Relaxed structures from a DFT study of interstitial H in amorphous InGaZnO4 of low density (5.24 g/cm³)

They can include metastable forms and reference structures, such as a clean host or a free molecule. Learned potentials proposed many of the starting structures, and made any amorphous part.

A periodic cell (24 Ga, 1 H, 24 In, 96 O and 24 Zn atoms, charge +1), relaxed in r2SCAN:
169
Lattice="13.4327 0 0 0 13.4327 0 0 0 13.4327" pbc="T T T"
Zn 7.175 12.456 0.34
O 3.882 6.02 0.358
O 3.095 0.103 0.473
O 1.733 2.722 0.452
Zn 7.425 3.943 0.568
H 3.913 9.813 0.619
Ga 3.436 1.93 0.796
In 5.679 7.008 0.838
In 9.67 6.355 0.924
O 9.757 8.4 0.923
In 1.37 9.79 0.854
O 13.106 5.015 0.99
O 12.698 9.473 1.061
O 3.331 10.351 1.193
Ga 8.356 9.502 1.329
In 4.312 12.173 1.597
Ga 0.99 3.894 1.678
In 13.011 7.182 1.674
O 6.864 8.492 1.711
O 8.294 5.255 1.822
Zn 2.898 6.568 1.891
O 6.296 13.233 1.89
O 7.028 2.925 2.18
O 1.502 7.891 2.195
O 4.166 1.779 2.516
Zn 11.716 4.214 2.532
O 11.186 6.138 2.501
Ga 6.016 1.54 2.606
O 2.151 4.91 2.625
O 8.321 10.783 2.644
O 13.222 3.01 2.766
O 4.523 7.542 2.768
Ga 12.502 10.032 2.833
O 0.868 10.579 2.981
Ga 5.71 9.015 3.067
O 5.329 10.827 3.085
O 10.205 3.318 3.211
In 8.194 4.075 3.526
O 12.407 8.278 3.501
O 3.33 12.61 3.5
O 11.253 11.084 3.587
In 6.934 12.16 3.662
Zn 1.733 8.954 3.832
O 9.268 8.103 3.915
Zn 1.411 12.187 3.939
O 0.068 0.12 3.997
Ga 10.899 7.303 3.981
Ga 0.131 1.942 4.226
O 6.457 0.856 4.269
Zn 3.442 1.061 4.278
In 9.476 10.19 4.342
Zn 2.263 4.448 4.449
O 1.901 2.445 4.64
O 7.013 5.356 4.637
Zn 11.894 12.637 4.578
Ga 10.379 2.261 4.688
O 6.282 8.43 4.727
O 3.555 9.44 4.735
Ga 4.045 11.272 4.671
Zn 7.768 7.145 4.843
O 10.372 0.405 4.973
In 4.501 7.398 5.021
O 8.623 2.729 5.195
O 8.28 11.703 5.216
O 12.135 2.565 5.328
O 4.059 5.371 5.311
O 5.525 11.942 5.509
O 1.123 8.607 5.599
Ga 7.165 1.748 5.712
O 11.344 6.79 5.696
O 2.277 11.563 5.749
O 1.158 5.399 5.825
In 13.35 7.057 6.028
Zn 6.019 4.85 6.179
O 10.253 9.646 6.214
O 3.68 0.848 6.263
O 12.464 11.748 6.303
Ga 7.011 12.009 6.541
Ga 9.594 0.202 6.619
Zn 1.992 2.012 6.618
O 5.995 2.881 6.55
O 8.38 6.934 6.642
In 2.637 9.549 6.736
O 7.739 0.36 6.825
Zn 10.043 7.811 6.879
O 0.501 0.933 6.965
In 2.869 5.4 7.043
O 3.659 7.654 7.047
In 0.819 12.264 7.138
Ga 11.123 10.89 7.188
Ga 4.524 2.173 7.368
In 12.353 2.204 7.393
O 3.114 3.36 7.395
O 10.198 1.795 7.478
O 10.133 12.344 7.829
Zn 3.721 12.935 7.872
O 5.89 5.551 8.047
O 13.121 7.489 8.147
O 3.98 10.926 8.106
O 7.132 11.275 8.143
O 1.163 10.16 8.194
O 12.95 3.863 8.546
In 7.505 6.986 8.466
O 11.559 9.934 8.723
O 4.416 1.11 8.858
O 2.286 5.962 8.907
O 9.509 7.923 8.889
Ga 13.233 9.157 8.938
O 1.891 12.724 8.879
Ga 9.233 2.131 9.019
Zn 5.722 10.209 8.961
In 4.251 7.279 9.102
O 6.051 8.308 9.084
Zn 8.452 12.152 9.137
In 0.119 5.762 9.21
O 12.331 1.448 9.43
Zn 6.654 4.267 9.387
O 7.544 2.54 9.524
Zn 11.05 13.319 9.624
In 2.597 10.786 9.748
Ga 10.14 9.391 9.84
Zn 0.5 0.307 9.875
O 9.177 0.407 9.886
O 8.227 5.559 10.039
Ga 12.026 3.265 10.107
O 12.569 12.32 10.133
O 10.198 3.154 10.206
O 11.755 5.419 10.319
O 3.323 8.896 10.26
O 9.247 10.889 10.37
O 5.161 3.923 10.52
In 10.025 6.543 10.547
Zn 2.538 5.096 10.668
O 0.104 9.383 10.744
O 5.969 10.957 10.735
In 4.309 2.079 10.757
O 2.446 3.203 10.958
O 3.977 6.411 11.074
O 0.807 5.957 11.237
O 10.57 8.402 11.308
O 3.24 12.077 11.313
O 5.692 0.579 11.374
In 7.697 1.231 11.36
Zn 8.935 4.133 11.41
Ga 5.072 12.305 11.549
O 1.186 0.749 11.671
In 12.724 11.103 11.733
O 12.929 3.291 11.761
Zn 0.523 7.807 11.822
Ga 3.556 8.036 11.945
Ga 1.157 2.547 12.079
Ga 9.251 11.37 12.155
In 4.821 4.746 12.396
In 12.433 5.288 12.384
Zn 6.198 9.94 12.366
O 8.025 2.899 12.502
O 10.151 5.446 12.526
O 8.447 13.009 12.5
Ga 2.062 12.826 12.554
O 10.936 10.925 12.718
O 2.015 8.394 12.853
O 5.021 8.578 12.931
O 4.479 2.693 12.961
O 0.899 11.478 12.987
O 12.447 7.295 13.08
Zn 11.186 8.944 13.127
O 6.584 5.511 13.157
O 7.973 10.418 13.176
O 5.442 11.702 13.283

A periodic cell (24 Ga, 1 H, 24 In, 96 O and 24 Zn atoms, charge +1), relaxed in HSE06:
169
Lattice="13.4327 0 0 0 13.4327 0 0 0 13.4327" pbc="T T T"
O 3.842 6.061 0.317
Zn 7.175 12.443 0.341
O 3.099 0.101 0.479
O 1.74 2.721 0.461
Zn 7.431 3.916 0.574
H 3.901 9.824 0.606
Ga 3.44 1.926 0.801
In 5.637 7.027 0.831
In 1.366 9.794 0.847
In 9.689 6.342 0.926
O 9.728 8.376 0.91
O 13.111 5.012 0.981
O 12.7 9.499 1.021
O 3.321 10.365 1.17
Ga 8.335 9.484 1.319
In 4.311 12.166 1.593
Ga 0.986 3.891 1.678
In 13.007 7.178 1.666
O 6.847 8.476 1.71
O 8.373 5.182 1.801
Zn 2.887 6.562 1.895
O 6.289 13.208 1.896
O 7.028 2.901 2.193
O 1.481 7.888 2.186
O 4.178 1.766 2.515
Zn 11.708 4.2 2.526
O 11.199 6.134 2.505
Ga 6.023 1.514 2.612
O 2.149 4.901 2.624
O 8.317 10.76 2.633
O 13.226 3.008 2.767
O 4.507 7.537 2.769
Ga 12.487 10.045 2.787
O 0.854 10.578 2.96
Ga 5.7 8.996 3.068
O 5.318 10.805 3.081
O 10.216 3.282 3.211
O 12.391 8.297 3.447
In 8.214 4.041 3.513
O 3.334 12.598 3.499
O 11.249 11.086 3.567
In 6.926 12.128 3.651
Zn 1.689 8.954 3.83
O 9.287 8.103 3.929
Zn 1.411 12.181 3.914
O 0.071 0.12 3.997
Ga 10.918 7.31 3.977
Ga 0.131 1.94 4.224
O 6.476 0.823 4.262
Zn 3.44 1.056 4.276
In 9.485 10.187 4.326
Zn 2.264 4.459 4.453
O 1.898 2.445 4.633
O 7.072 5.325 4.631
Zn 11.896 12.63 4.574
Ga 10.388 2.243 4.69
O 6.263 8.403 4.721
O 3.536 9.438 4.747
Ga 4.045 11.262 4.669
Zn 7.77 7.136 4.846
O 10.383 0.397 4.995
In 4.48 7.421 5.042
O 8.634 2.703 5.189
O 8.262 11.665 5.186
O 12.139 2.555 5.335
O 4.063 5.407 5.326
O 5.529 11.921 5.5
O 1.106 8.594 5.602
Ga 7.178 1.721 5.697
O 11.37 6.816 5.691
O 2.257 11.554 5.743
O 1.172 5.41 5.842
In 13.36 7.046 6.069
Zn 6.075 4.829 6.176
O 10.261 9.669 6.201
O 3.678 0.85 6.268
O 12.474 11.754 6.313
O 5.999 2.85 6.519
Ga 7.024 11.994 6.52
Ga 9.614 0.219 6.643
Zn 2 2.02 6.605
O 8.37 6.967 6.652
In 2.603 9.557 6.73
O 7.759 0.339 6.806
Zn 10.034 7.835 6.869
O 0.502 0.952 6.969
In 2.882 5.402 7.049
O 3.639 7.679 7.066
In 0.825 12.291 7.119
Ga 11.132 10.895 7.188
Ga 4.53 2.178 7.356
In 12.361 2.218 7.397
O 3.129 3.37 7.374
O 10.21 1.805 7.497
O 10.149 12.348 7.833
Zn 3.719 12.958 7.893
O 5.955 5.518 8.03
O 3.977 10.942 8.104
O 7.143 11.283 8.128
O 13.134 7.494 8.169
O 1.172 10.153 8.217
O 12.939 3.878 8.546
In 7.501 6.979 8.469
O 11.554 9.93 8.719
O 4.409 1.145 8.864
O 2.276 5.962 8.895
O 9.507 7.92 8.893
Zn 5.739 10.216 8.944
O 1.876 12.724 8.863
Ga 9.246 2.134 9.038
Ga 13.23 9.169 8.957
In 4.21 7.341 9.116
O 6.035 8.298 9.057
Zn 8.477 12.142 9.125
In 0.111 5.768 9.221
O 12.345 1.458 9.424
Zn 6.677 4.274 9.413
O 7.56 2.535 9.539
In 2.618 10.804 9.733
Zn 11.062 13.34 9.65
Ga 10.139 9.384 9.84
Zn 0.502 0.302 9.896
O 9.183 0.409 9.892
Ga 12.041 3.265 10.109
O 8.24 5.573 10.057
O 10.219 3.151 10.215
O 12.562 12.337 10.19
O 11.754 5.427 10.325
O 3.297 8.915 10.281
O 9.236 10.874 10.372
In 10.028 6.543 10.543
O 5.184 3.938 10.556
Zn 2.533 5.113 10.66
O 5.934 10.966 10.725
In 4.328 2.106 10.759
O 0.042 9.385 10.767
O 2.468 3.219 10.979
O 3.971 6.429 11.057
O 0.795 5.969 11.23
O 10.548 8.391 11.307
O 3.231 12.097 11.301
O 5.692 0.592 11.362
In 7.697 1.231 11.36
Zn 8.982 4.122 11.439
Ga 5.061 12.323 11.543
O 1.199 0.763 11.681
O 12.949 3.303 11.756
Zn 0.502 7.816 11.833
In 12.718 11.111 11.768
Ga 3.54 8.028 11.961
Ga 1.173 2.557 12.086
Ga 9.239 11.365 12.151
In 4.807 4.751 12.414
In 12.436 5.29 12.382
Zn 6.181 9.955 12.352
O 8.041 2.885 12.501
O 10.171 5.447 12.531
O 8.436 13.004 12.491
Ga 2.063 12.834 12.558
O 10.92 10.922 12.71
O 1.999 8.409 12.85
O 5.008 8.588 12.925
O 4.47 2.703 12.97
O 0.901 11.492 12.994
O 12.435 7.284 13.094
Zn 11.161 8.935 13.122
O 6.538 5.495 13.229
O 7.961 10.415 13.175
O 5.431 11.72 13.272

A periodic cell (24 Ga, 24 In, 96 O and 24 Zn atoms), relaxed in r2SCAN:
168
Lattice="13.4327 0 0 0 13.4327 0 0 0 13.4327" pbc="T T T"
O 3.042 0.294 0.082
O 3.833 6.258 0.142
O 1.697 2.815 0.369
Zn 7.193 12.49 0.425
Ga 3.413 2.058 0.6
Zn 7.364 3.85 0.576
In 5.74 6.995 0.737
O 13.15 5.114 0.937
O 9.918 8.383 0.928
In 1.492 9.934 0.866
In 9.621 6.358 0.962
O 12.8 9.565 1.01
Ga 8.47 9.433 1.274
In 4.205 12.629 1.438
O 3.281 10.68 1.517
Ga 0.984 3.964 1.633
In 13.033 7.241 1.607
O 7.218 8.133 1.691
O 8.316 5.133 1.789
Zn 2.958 6.601 1.828
O 4.241 1.381 2.08
O 6.449 13.126 2.11
O 6.992 2.829 2.198
O 1.528 7.888 2.177
O 2.24 4.91 2.549
O 11.207 6.129 2.491
Zn 11.688 4.231 2.581
Ga 5.964 1.471 2.691
O 13.205 3.063 2.707
O 4.705 7.365 2.704
O 8.463 10.597 2.667
Ga 12.521 10.115 2.765
O 5.618 10.34 2.866
O 0.86 10.629 3.049
Ga 6.109 8.594 3.083
O 10.191 3.3 3.247
Ga 3.826 10.521 3.284
O 12.407 8.326 3.417
In 8.165 3.996 3.507
O 3.498 12.373 3.512
O 11.284 11.114 3.593
In 6.966 11.768 3.629
Zn 1.407 8.828 3.866
O 0.102 0.171 4.032
Ga 10.97 7.271 3.984
O 9.308 8.01 4.008
Zn 1.497 12.237 4.059
Ga 0.107 2.007 4.197
Zn 2.184 4.502 4.401
In 9.605 10.106 4.386
O 5.933 1.099 4.484
O 3.365 9.249 4.505
Zn 11.933 12.668 4.593
Ga 10.332 2.221 4.706
O 7.043 5.25 4.679
O 1.71 2.661 4.769
O 6.346 8.211 4.844
O 10.359 0.379 4.972
Zn 7.88 6.971 4.987
In 4.427 7.402 5.036
Zn 4.383 13.259 5.03
O 8.526 2.607 5.131
O 8.384 11.617 5.217
O 12.085 2.559 5.323
O 5.674 11.832 5.339
O 4.061 5.369 5.357
O 11.409 6.776 5.697
O 0.974 8.778 5.685
Ga 7.037 1.78 5.786
O 1.192 5.521 5.797
O 2.105 11.676 5.843
In 13.379 7.121 6.134
Zn 5.959 4.829 6.186
O 10.32 9.585 6.275
O 12.344 11.855 6.375
Zn 2.041 1.879 6.482
Ga 7.06 11.966 6.49
Ga 9.557 0.201 6.606
O 3.709 0.706 6.574
In 2.665 9.766 6.601
O 7.699 0.339 6.772
O 5.996 2.905 6.808
O 8.51 6.752 6.76
Zn 10.107 7.756 6.936
O 3.625 7.855 6.991
In 2.845 5.262 7.053
O 0.523 0.959 7.205
Ga 11.057 10.921 7.239
In 0.716 12.261 7.243
O 10.138 1.815 7.447
In 12.338 2.236 7.38
O 3.067 3.264 7.466
Ga 4.507 2.142 7.563
O 10.025 12.351 7.858
O 5.855 5.635 8.004
O 7.097 11.278 8.12
O 12.987 7.524 8.204
O 1.134 10.148 8.173
O 3.927 10.946 8.191
Zn 3.61 12.925 8.19
O 12.885 3.921 8.527
In 7.474 7.037 8.485
O 2.231 6.016 8.829
O 11.531 10.001 8.785
O 9.462 7.993 8.922
Ga 13.2 9.202 8.94
Ga 9.182 2.172 8.993
In 4.187 7.4 9.017
O 6.026 8.375 9.049
Zn 5.672 10.278 9.003
O 1.777 12.662 9.017
O 4.395 1.094 9.063
In 0.077 5.798 9.214
Zn 8.353 12.172 9.172
Zn 6.614 4.276 9.252
O 12.181 1.524 9.419
O 7.499 2.577 9.514
Zn 10.953 13.35 9.621
Zn 0.374 0.411 9.754
In 2.485 10.691 9.799
O 9.095 0.446 9.885
Ga 10.1 9.451 9.868
Ga 11.931 3.347 10.083
O 8.175 5.626 10.07
O 12.476 12.378 10.111
O 10.108 3.239 10.169
O 11.71 5.474 10.312
O 3.337 8.89 10.326
O 5.109 3.979 10.377
O 9.204 10.943 10.409
Zn 2.514 5.138 10.591
In 9.983 6.602 10.568
O 0.186 9.478 10.726
In 4.3 2.162 10.837
O 6.038 11.092 10.753
O 2.404 3.26 10.937
O 3.965 6.44 10.949
O 0.81 6.034 11.206
O 3.261 12.084 11.231
O 10.578 8.456 11.311
In 7.695 1.254 11.375
Zn 8.842 4.206 11.393
O 5.692 0.677 11.498
O 1.024 0.83 11.555
Ga 5.059 12.4 11.552
O 12.859 3.373 11.726
In 12.705 11.165 11.705
Zn 0.636 7.896 11.821
Ga 1.076 2.61 12.009
Ga 3.639 7.991 12.026
In 4.841 4.897 12.218
Ga 9.243 11.416 12.192
Ga 1.983 12.897 12.307
In 12.419 5.374 12.36
Zn 6.176 10.058 12.387
O 8.064 2.905 12.505
O 10.135 5.52 12.532
O 8.448 13.046 12.559
O 10.936 10.967 12.73
O 5.261 8.489 12.762
O 4.5 2.92 12.892
O 2.099 8.535 12.866
O 0.914 11.541 12.901
O 12.524 7.383 13.015
O 6.593 5.437 13.132
Zn 11.27 8.986 13.093
O 7.977 10.45 13.232
O 5.429 11.86 13.312

A periodic cell (24 Ga, 24 In, 96 O and 24 Zn atoms), relaxed in HSE06:
168
Lattice="13.4327 0 0 0 13.4327 0 0 0 13.4327" pbc="T T T"
O 3.026 0.28 0.11
O 3.815 6.24 0.148
O 1.707 2.807 0.364
Zn 7.196 12.484 0.437
Ga 3.418 2.042 0.597
Zn 7.372 3.842 0.572
In 5.707 7.003 0.731
O 13.14 5.094 0.91
O 9.894 8.354 0.919
In 1.496 9.928 0.864
In 9.649 6.335 0.955
O 12.81 9.571 0.987
Ga 8.455 9.409 1.269
In 4.2 12.624 1.446
O 3.269 10.686 1.526
Ga 0.96 3.941 1.608
In 13.048 7.213 1.601
O 7.194 8.125 1.68
O 8.373 5.094 1.771
Zn 2.961 6.579 1.851
O 4.264 1.364 2.063
O 6.468 13.112 2.131
O 6.99 2.822 2.198
O 1.519 7.868 2.174
O 11.222 6.107 2.493
Zn 11.657 4.196 2.557
O 2.178 4.905 2.557
Ga 5.978 1.457 2.692
O 13.19 3.047 2.693
O 4.698 7.359 2.692
Ga 12.521 10.098 2.739
O 8.464 10.568 2.662
O 5.611 10.325 2.871
O 0.855 10.613 3.037
Ga 6.088 8.574 3.072
O 10.176 3.246 3.217
Ga 3.826 10.522 3.286
O 12.411 8.31 3.381
In 8.172 3.977 3.49
O 3.497 12.369 3.512
O 11.283 11.081 3.578
In 6.972 11.73 3.621
Zn 1.408 8.827 3.857
O 0.071 0.143 3.989
Ga 10.99 7.259 3.976
O 9.336 8.002 4.015
Zn 1.487 12.227 4.038
Ga 0.063 1.967 4.176
Zn 1.968 4.491 4.381
In 9.61 10.089 4.377
O 5.926 1.126 4.484
O 3.363 9.257 4.509
Zn 11.914 12.636 4.585
Ga 10.32 2.196 4.688
O 1.653 2.639 4.748
O 7.111 5.228 4.691
O 6.356 8.213 4.828
O 10.356 0.364 4.986
Zn 7.891 6.971 4.99
Zn 4.407 13.267 5.017
O 8.533 2.596 5.124
In 4.446 7.47 5.114
O 8.378 11.577 5.197
O 12.062 2.549 5.31
O 5.695 11.845 5.324
O 4.146 5.465 5.453
O 11.43 6.789 5.694
O 0.984 8.762 5.682
Ga 7.044 1.781 5.781
O 1.188 5.543 5.814
O 2.071 11.672 5.837
Zn 6.006 4.848 6.205
In 13.377 7.14 6.161
O 10.324 9.596 6.269
O 12.345 11.845 6.379
Zn 2.044 1.866 6.451
Ga 7.081 11.963 6.474
Ga 9.569 0.218 6.626
O 3.712 0.709 6.562
In 2.632 9.791 6.607
O 7.714 0.333 6.747
O 6.006 2.9 6.803
O 8.494 6.797 6.776
Zn 10.1 7.772 6.931
In 2.854 5.242 7.037
O 3.642 7.957 7.035
O 0.495 0.964 7.127
Ga 11.056 10.921 7.242
In 0.705 12.287 7.228
In 12.341 2.248 7.366
O 3.062 3.257 7.423
O 10.146 1.821 7.465
Ga 4.508 2.151 7.535
O 10.035 12.356 7.86
O 5.914 5.637 8.033
O 7.103 11.3 8.111
O 13.015 7.536 8.219
O 1.134 10.162 8.202
O 3.931 10.988 8.192
Zn 3.606 12.961 8.196
O 12.879 3.932 8.509
In 7.483 7.047 8.511
O 2.236 6.007 8.796
O 11.526 10.001 8.785
O 9.469 7.994 8.937
Ga 9.192 2.174 9.011
In 4.182 7.441 9.031
Ga 13.199 9.218 8.964
Zn 5.688 10.292 8.992
O 1.756 12.683 8.993
O 4.385 1.138 9.052
O 6.028 8.38 9.054
In 0.079 5.802 9.207
Zn 8.379 12.162 9.169
Zn 6.642 4.297 9.3
O 12.206 1.527 9.398
O 7.521 2.586 9.541
Zn 10.961 13.372 9.642
Zn 0.365 0.394 9.797
In 2.516 10.727 9.776
O 9.098 0.451 9.894
Ga 10.105 9.448 9.881
Ga 11.954 3.343 10.07
O 8.203 5.638 10.096
O 10.139 3.23 10.172
O 12.458 12.392 10.184
O 11.718 5.482 10.304
O 3.316 8.916 10.327
O 5.122 4.004 10.41
O 9.201 10.932 10.422
Zn 2.517 5.155 10.57
In 9.998 6.604 10.569
In 4.32 2.187 10.824
O 0.119 9.471 10.757
O 6.005 11.092 10.76
O 2.422 3.275 10.936
O 3.956 6.462 10.948
O 0.805 6.046 11.182
O 3.251 12.112 11.223
O 10.562 8.447 11.321
In 7.7 1.253 11.383
Zn 8.896 4.19 11.41
O 5.698 0.683 11.467
O 1.039 0.839 11.573
Ga 5.053 12.414 11.556
O 12.885 3.382 11.704
In 12.698 11.163 11.748
Zn 0.623 7.9 11.831
Ga 1.098 2.619 12.001
Ga 3.626 8.011 12.016
In 4.818 4.899 12.24
Ga 9.237 11.41 12.202
In 12.428 5.373 12.341
Ga 1.978 12.898 12.323
Zn 6.17 10.06 12.387
O 8.086 2.892 12.507
O 10.163 5.513 12.531
O 8.443 13.04 12.561
O 10.924 10.955 12.739
O 5.241 8.494 12.763
O 4.484 2.912 12.882
O 2.093 8.541 12.864
O 0.916 11.541 12.911
O 12.522 7.365 13.03
Zn 11.257 8.967 13.103
O 6.552 5.428 13.172
O 7.969 10.444 13.239
O 5.421 11.887 13.316

A periodic cell (24 Ga, 1 H, 24 In, 96 O and 24 Zn atoms, charge +1), relaxed in r2SCAN:
169
Lattice="13.4327 0 0 0 13.4327 0 0 0 13.4327" pbc="T T T"
O 3.054 0.316 0.08
O 3.725 6.317 0.147
O 1.787 2.881 0.35
Zn 7.187 12.41 0.438
Zn 7.149 3.851 0.478
Ga 3.476 2.068 0.574
In 5.667 7.015 0.712
O 9.915 8.382 0.94
In 1.45 9.987 0.886
O 13.169 5.111 0.963
In 9.639 6.38 1.046
O 12.764 9.59 1.004
Ga 8.44 9.401 1.268
In 4.197 12.631 1.428
O 3.268 10.692 1.5
Ga 1.031 3.968 1.647
O 8.363 5 1.594
In 13.024 7.251 1.63
O 7.214 8.069 1.677
Zn 2.919 6.636 1.871
O 4.268 1.387 2.067
O 7.019 2.758 2.073
O 6.448 13.079 2.1
O 1.496 7.922 2.2
Zn 11.741 4.205 2.516
O 11.209 6.099 2.536
Ga 5.997 1.427 2.65
O 2.236 4.941 2.587
O 13.247 3.021 2.664
O 4.678 7.384 2.688
O 8.435 10.537 2.678
Ga 12.478 10.127 2.757
O 5.616 10.309 2.864
O 0.818 10.661 3.035
O 10.249 3.201 3.105
Ga 6.116 8.563 3.074
In 8.247 3.914 3.341
Ga 3.823 10.521 3.256
O 12.37 8.335 3.418
O 3.506 12.377 3.499
O 11.241 11.105 3.606
In 6.959 11.737 3.633
Zn 1.349 8.869 3.877
O 0.092 0.165 4.025
Ga 10.975 7.249 4.025
O 9.293 7.95 4.031
Zn 1.499 12.254 4.04
Ga 0.125 1.998 4.182
O 5.985 1.096 4.444
Zn 2.127 4.55 4.443
In 9.582 10.063 4.398
O 7.093 5.203 4.46
O 3.313 9.283 4.482
Ga 10.377 2.199 4.622
Zn 11.94 12.639 4.595
O 1.708 2.689 4.76
O 6.329 8.17 4.837
O 10.396 0.382 4.992
O 8.581 2.61 5.042
Zn 7.842 6.912 4.979
In 4.367 7.477 5.029
Zn 4.401 13.276 4.999
O 8.387 11.607 5.205
O 12.09 2.596 5.281
O 4.042 5.413 5.262
O 5.679 11.848 5.343
Zn 5.765 4.584 5.625
Ga 7.105 1.784 5.729
O 11.41 6.756 5.735
O 0.899 8.857 5.693
O 2.101 11.728 5.835
O 1.27 5.603 5.852
In 13.392 7.151 6.162
O 10.275 9.534 6.293
O 12.341 11.811 6.372
O 3.748 0.755 6.531
Zn 2.068 1.921 6.471
Ga 7.08 11.995 6.478
Ga 9.594 0.229 6.622
O 6.003 2.958 6.644
In 2.619 9.824 6.579
O 7.733 0.367 6.754
O 8.383 6.704 6.787
Zn 10.053 7.681 6.942
O 3.566 7.947 6.96
O 0.524 0.994 7.13
In 2.969 5.332 7.111
Ga 11.042 10.877 7.224
In 0.697 12.307 7.224
In 12.346 2.264 7.337
O 3.11 3.302 7.432
O 10.162 1.825 7.505
Ga 4.56 2.194 7.502
O 10.055 12.347 7.841
O 5.034 5.735 8.103
O 7.12 11.302 8.106
Zn 3.657 12.979 8.128
O 12.897 7.589 8.199
O 1.113 10.2 8.198
O 3.945 10.994 8.169
O 12.862 3.942 8.502
In 7.438 7.094 8.529
H 5.108 5.07 8.831
O 2.08 6.097 8.791
O 11.486 10.026 8.82
O 9.469 7.924 8.91
O 1.833 12.74 8.947
O 4.473 1.16 9.01
In 4.075 7.527 9.015
O 5.981 8.404 9.023
Ga 13.17 9.252 8.951
Zn 5.684 10.328 8.974
Ga 9.262 2.083 9.094
Zn 8.434 12.117 9.147
In 13.411 5.852 9.174
O 12.248 1.518 9.386
O 7.548 2.39 9.567
Zn 11.059 13.297 9.578
Zn 0.452 0.451 9.737
In 2.499 10.781 9.756
O 9.215 0.343 9.938
Ga 10.089 9.367 9.885
O 8.079 5.742 10.047
Ga 12.02 3.313 10.077
O 12.596 12.379 10.095
O 10.201 3.105 10.344
O 11.669 5.419 10.335
O 3.281 8.97 10.348
O 5.271 4.081 10.365
Zn 7.176 4.103 10.382
O 9.141 10.838 10.411
Zn 2.4 5.253 10.527
In 9.922 6.495 10.598
O 6.016 11.113 10.739
In 4.406 2.236 10.769
O 0.085 9.477 10.75
O 3.863 6.504 10.947
O 2.529 3.393 10.966
O 0.742 6.107 11.181
O 3.232 12.11 11.234
In 7.7 1.109 11.351
O 10.47 8.352 11.352
O 5.673 0.679 11.499
O 1.127 0.911 11.509
Ga 5.026 12.407 11.552
O 12.948 3.391 11.716
In 12.704 11.189 11.721
Zn 0.589 7.949 11.841
Ga 1.188 2.673 11.996
Zn 9.518 3.818 12.008
Ga 3.57 8.046 12.042
In 4.625 4.941 12.212
Ga 9.218 11.366 12.17
O 7.889 2.977 12.304
Ga 1.974 12.937 12.316
In 12.506 5.39 12.371
Zn 6.146 10.059 12.354
O 8.456 13.008 12.589
O 10.273 5.426 12.656
O 5.213 8.51 12.749
O 10.916 10.933 12.687
O 4.577 2.935 12.868
O 2.041 8.598 12.879
O 0.883 11.615 12.934
O 12.501 7.385 13.05
O 6.433 5.435 13.081
Zn 11.253 8.972 13.078
O 7.947 10.429 13.236
O 5.41 11.853 13.298
